Relaxed structures: Fm-3m YSe(100) on Pmmn Cu3Al(001)

5 cells of YSe(100) on 4 of Cu3Al(001), with [011] along [100]; the film is strained by +2.8% and +0.4% in the plane and −0.2% along its normal. The learned potential PET-MAD placed the film on the substrate, for up to three pairs of terminations. DFT then relaxed up to 6 Å on each side of the interface, with the rest of the substrate held and the rest of the film rigid, and the same atoms of each slab alone.

The interface (24 Al, 72 Cu, 25 Se and 25 Y atoms), relaxed in r2SCAN+rVV10:
146
Lattice="4.1751 0 0 0 20.3843 0 0 0 40.32" pbc="T T F"
Cu 2.086 1.264 7.237
Cu 2.086 3.83 7.236
Cu 2.086 6.36 7.237
Cu 2.086 8.926 7.236
Cu 2.086 11.456 7.237
Cu 2.086 14.022 7.236
Cu 2.086 16.552 7.237
Cu 2.086 19.118 7.236
Cu 0 -0.002 7.838
Al 4.174 2.549 7.758
Cu 0 5.094 7.838
Al 4.174 7.645 7.758
Cu 0 10.19 7.838
Al 4.174 12.741 7.758
Cu 0 15.286 7.838
Al 4.174 17.837 7.758
Al 2.089 0 9.379
Cu 2.088 2.547 9.394
Al 2.089 5.096 9.379
Cu 2.088 7.643 9.394
Al 2.089 10.192 9.379
Cu 2.088 12.739 9.394
Al 2.089 15.288 9.379
Cu 2.088 17.835 9.394
Cu 0 1.281 10.085
Cu 4.175 3.815 10.085
Cu 0 6.377 10.085
Cu 4.175 8.911 10.085
Cu 0 11.474 10.085
Cu 4.175 14.007 10.085
Cu 0 16.57 10.085
Cu 4.175 19.103 10.085
Cu 2.088 1.276 11.565
Cu 2.088 3.819 11.563
Cu 2.088 6.372 11.565
Cu 2.088 8.915 11.563
Cu 2.088 11.468 11.565
Cu 2.088 14.011 11.563
Cu 2.088 16.564 11.565
Cu 2.088 19.107 11.563
Cu 0 0 12.294
Al 0 2.548 12.306
Cu 0 5.096 12.294
Al 0 7.644 12.306
Cu 0 10.192 12.294
Al 0 12.74 12.306
Cu 0 15.288 12.294
Al 0 17.836 12.306
Al 2.088 0 13.759
Cu 2.088 2.548 13.772
Al 2.088 5.096 13.759
Cu 2.088 7.644 13.772
Al 2.088 10.192 13.759
Cu 2.088 12.74 13.772
Al 2.088 15.288 13.759
Cu 2.088 17.836 13.772
Cu 0 1.281 14.535
Cu 0 3.825 14.527
Cu 0 6.367 14.527
Cu 0 8.911 14.535
Cu 0 11.472 14.513
Cu 0 14.021 14.54
Cu 0 16.555 14.54
Cu 0 19.105 14.513
Cu 2.087 1.285 16.021
Cu 2.087 3.819 15.997
Cu 2.087 6.373 15.998
Cu 2.087 8.907 16.02
Cu 2.087 11.489 15.977
Cu 2.087 14.008 16.003
Cu 2.087 16.569 16.003
Cu 2.087 19.087 15.977
Cu 4.175 5.096 16.733
Cu 4.175 10.214 16.687
Cu 4.174 20.363 16.687
Al 4.174 2.588 16.78
Al 4.175 7.604 16.78
Al 4.174 12.726 16.778
Cu 4.174 15.288 16.755
Al 4.174 17.849 16.778
Al 2.087 5.096 18.204
Al 2.087 10.243 18.186
Al 2.086 20.333 18.186
Cu 2.087 2.552 18.336
Cu 2.087 7.64 18.336
Cu 2.087 12.754 18.283
Al 2.086 15.288 18.252
Cu 2.086 17.822 18.283
Cu 4.174 1.241 18.826
Cu 4.174 8.951 18.827
Cu 4.174 14.004 18.952
Cu 4.174 16.573 18.954
Cu 4.174 3.824 19.091
Cu 0 6.368 19.089
Cu 4.175 11.478 19.102
Cu 4.173 19.098 19.101
Y 2.088 1.112 21
Y 2.087 9.088 21
Y 2.087 13.162 21.095
Y 2.088 17.421 21.095
Y 2.087 5.1 21.206
Se 0 15.292 21.516
Se 0 3.091 21.635
Se 0 7.109 21.635
Se 0 11.155 21.627
Se 0 19.429 21.627
Se 2.088 1.028 24.294
Se 2.088 5.101 24.303
Se 2.088 9.174 24.294
Se 2.088 13.259 24.269
Se 2.088 17.327 24.27
Y 0 3.074 24.435
Y 0 7.128 24.435
Y 0.001 11.232 24.426
Y 0 15.293 24.384
Y 0.001 19.354 24.426
Y 2.087 1.024 27.244
Se 0 3.063 27.244
Y 2.087 5.101 27.244
Se 0 7.14 27.244
Y 2.087 9.178 27.244
Se 0 11.216 27.244
Y 2.087 13.255 27.244
Se 0 15.293 27.244
Y 2.087 17.332 27.244
Se 0 19.37 27.244
Se 2.087 1.021 30.033
Se 2.087 5.098 30.033
Se 2.087 9.175 30.033
Se 2.087 13.252 30.033
Se 2.087 17.328 30.033
Y 0 3.057 30.162
Y 0 7.134 30.162
Y 0 11.211 30.162
Y 0 15.288 30.162
Y 0 19.365 30.162
Y 2.086 1.021 32.745
Y 2.086 5.098 32.745
Y 2.086 9.175 32.745
Y 2.086 13.252 32.745
Y 2.086 17.329 32.745
Se 4.174 3.061 33.117
Se 4.174 7.137 33.117
Se 4.174 11.214 33.117
Se 4.174 15.291 33.117
Se 4.174 19.368 33.117

The strained slab of Fm-3m YSe(100) alone (25 Se and 25 Y atoms), relaxed in r2SCAN+rVV10:
50
Lattice="4.1751 0 0 0 20.3843 0 0 0 25.6" pbc="T T F"
Se 0.007 3.065 6.863
Se 0.007 7.141 6.863
Se 0.007 11.218 6.863
Se 0.007 15.295 6.863
Se 0.007 19.372 6.863
Y 2.095 1.026 7.297
Y 2.095 5.103 7.297
Y 2.095 9.18 7.297
Y 2.095 13.257 7.297
Y 2.095 17.333 7.297
Y 0.009 3.064 9.831
Y 0.009 7.141 9.831
Y 0.009 11.218 9.831
Y 0.009 15.294 9.831
Y 0.009 19.371 9.831
Se 2.097 1.025 10.021
Se 2.097 5.102 10.021
Se 2.097 9.179 10.021
Se 2.097 13.256 10.021
Se 2.097 17.333 10.021
Y 2.098 1.029 12.804
Se 0.01 3.067 12.804
Y 2.098 5.106 12.804
Se 0.01 7.144 12.804
Y 2.098 9.182 12.804
Se 0.01 11.221 12.804
Y 2.098 13.259 12.804
Se 0.01 15.298 12.804
Y 2.098 17.336 12.804
Se 0.01 19.375 12.804
Se 2.097 1.025 15.593
Se 2.097 5.102 15.593
Se 2.097 9.179 15.593
Se 2.097 13.256 15.593
Se 2.097 17.333 15.593
Y 0.011 3.062 15.722
Y 0.011 7.139 15.722
Y 0.011 11.215 15.722
Y 0.011 15.292 15.722
Y 0.011 19.369 15.722
Y 2.096 1.025 18.305
Y 2.096 5.102 18.305
Y 2.096 9.179 18.305
Y 2.096 13.256 18.305
Y 2.096 17.333 18.305
Se 0.009 3.065 18.677
Se 0.009 7.142 18.677
Se 0.009 11.219 18.677
Se 0.009 15.296 18.677
Se 0.009 19.372 18.677

The interface (24 Al, 72 Cu, 25 Se and 25 Y atoms), relaxed in r2SCAN+rVV10:
146
Lattice="4.1751 0 0 0 20.3843 0 0 0 40.32" pbc="T T F"
Cu 2.089 2.546 7.209
Al 2.087 5.094 7.163
Cu 2.089 7.642 7.209
Al 2.087 10.19 7.163
Cu 2.089 12.738 7.209
Al 2.087 15.286 7.163
Cu 2.089 17.834 7.209
Al 2.087 20.382 7.163
Cu 0 1.275 7.809
Cu 0.001 3.814 7.809
Cu 0 6.371 7.809
Cu 0.001 8.91 7.809
Cu 0 11.467 7.809
Cu 0.001 14.006 7.809
Cu 0 16.564 7.809
Cu 0.001 19.102 7.809
Cu 2.086 1.273 9.355
Cu 2.088 3.821 9.355
Cu 2.086 6.369 9.355
Cu 2.088 8.917 9.355
Cu 2.086 11.465 9.355
Cu 2.088 14.013 9.355
Cu 2.086 16.561 9.355
Cu 2.088 19.109 9.355
Cu 0 -0.001 10.041
Cu 0 5.095 10.041
Cu 0 10.191 10.041
Cu 0 15.287 10.041
Al 4.175 2.548 10.064
Al 4.175 7.644 10.064
Al 4.175 12.74 10.064
Al 4.175 17.836 10.064
Al 2.087 0 11.549
Cu 2.088 2.546 11.546
Al 2.087 5.096 11.549
Cu 2.088 7.643 11.546
Al 2.087 10.192 11.549
Cu 2.088 12.739 11.546
Al 2.087 15.288 11.549
Cu 2.088 17.835 11.546
Cu 0 1.27 12.28
Cu 0 3.826 12.28
Cu 0 6.366 12.28
Cu 0 8.922 12.28
Cu 0 11.462 12.28
Cu 0 14.019 12.28
Cu 0 16.558 12.28
Cu 0 19.115 12.28
Cu 2.088 1.278 13.73
Cu 2.088 3.818 13.73
Cu 2.088 6.374 13.73
Cu 2.088 8.914 13.73
Cu 2.088 11.471 13.73
Cu 2.088 14.01 13.73
Cu 2.088 16.567 13.73
Cu 2.088 19.106 13.73
Al 0 17.837 14.449
Cu 0 0.012 14.482
Al 0 2.561 14.492
Cu 0 5.101 14.471
Al 0 7.644 14.509
Cu 0 10.188 14.473
Al 0 12.726 14.49
Cu 0 15.277 14.482
Cu 2.087 17.838 15.949
Al 2.087 0.005 16.005
Cu 2.087 2.552 16.011
Al 2.087 5.087 15.961
Al 2.087 10.203 15.964
Cu 2.087 12.736 16.008
Al 2.087 15.285 16.005
Cu 2.087 7.645 16.06
Cu 4.174 16.589 16.645
Cu 4.174 19.086 16.647
Cu 4.174 1.286 16.697
Cu 4.174 3.84 16.719
Cu 4.174 6.317 16.706
Cu 4.174 8.972 16.708
Cu 4.174 11.451 16.721
Cu 4.174 14 16.694
Cu 2.086 3.806 18.249
Cu 2.086 16.613 18.208
Cu 2.086 19.063 18.209
Cu 2.086 1.258 18.307
Cu 2.086 6.325 18.284
Cu 2.086 8.965 18.289
Cu 2.086 11.487 18.251
Cu 2.086 14.03 18.301
Al 4.173 7.644 18.716
Cu 4.173 15.338 18.763
Cu 4.173 20.334 18.773
Al 4.173 2.512 18.867
Al 4.173 12.78 18.878
Al 4.173 17.836 18.974
Cu 4.173 5.047 19.084
Cu 4.174 10.245 19.079
Y 2.085 15.733 20.888
Y 2.085 19.9 20.902
Y 2.085 7.622 21.024
Y 2.085 3.619 21.117
Y 2.085 11.63 21.119
Se 4.172 1.541 21.637
Se 4.172 5.599 21.624
Se 4.172 9.651 21.621
Se 4.172 13.707 21.639
Se 4.172 17.816 21.644
Se 2.084 3.551 24.31
Se 2.084 7.626 24.311
Se 2.084 11.7 24.31
Se 2.084 15.777 24.303
Se 2.084 19.859 24.302
Y 4.172 1.516 24.449
Y 4.172 5.578 24.445
Y 4.172 9.673 24.444
Y 4.172 13.734 24.45
Y 4.172 17.818 24.454
Se 4.171 1.51 27.265
Y 2.083 3.548 27.265
Se 4.171 5.587 27.265
Y 2.083 7.625 27.265
Se 4.171 9.664 27.265
Y 2.083 11.702 27.265
Se 4.171 13.741 27.265
Y 2.083 15.779 27.265
Se 4.171 17.817 27.265
Y 2.083 19.856 27.265
Se 2.083 3.545 30.055
Se 2.083 7.622 30.055
Se 2.083 11.699 30.055
Se 2.083 15.776 30.055
Se 2.083 19.852 30.055
Y 4.172 1.505 30.183
Y 4.172 5.582 30.183
Y 4.172 9.658 30.183
Y 4.172 13.735 30.183
Y 4.172 17.812 30.183
Y 2.082 3.545 32.767
Y 2.082 7.622 32.767
Y 2.082 11.699 32.767
Y 2.082 15.776 32.767
Y 2.082 19.853 32.767
Se 4.17 1.508 33.139
Se 4.17 5.585 33.139
Se 4.17 9.662 33.139
Se 4.17 13.738 33.139
Se 4.17 17.815 33.139
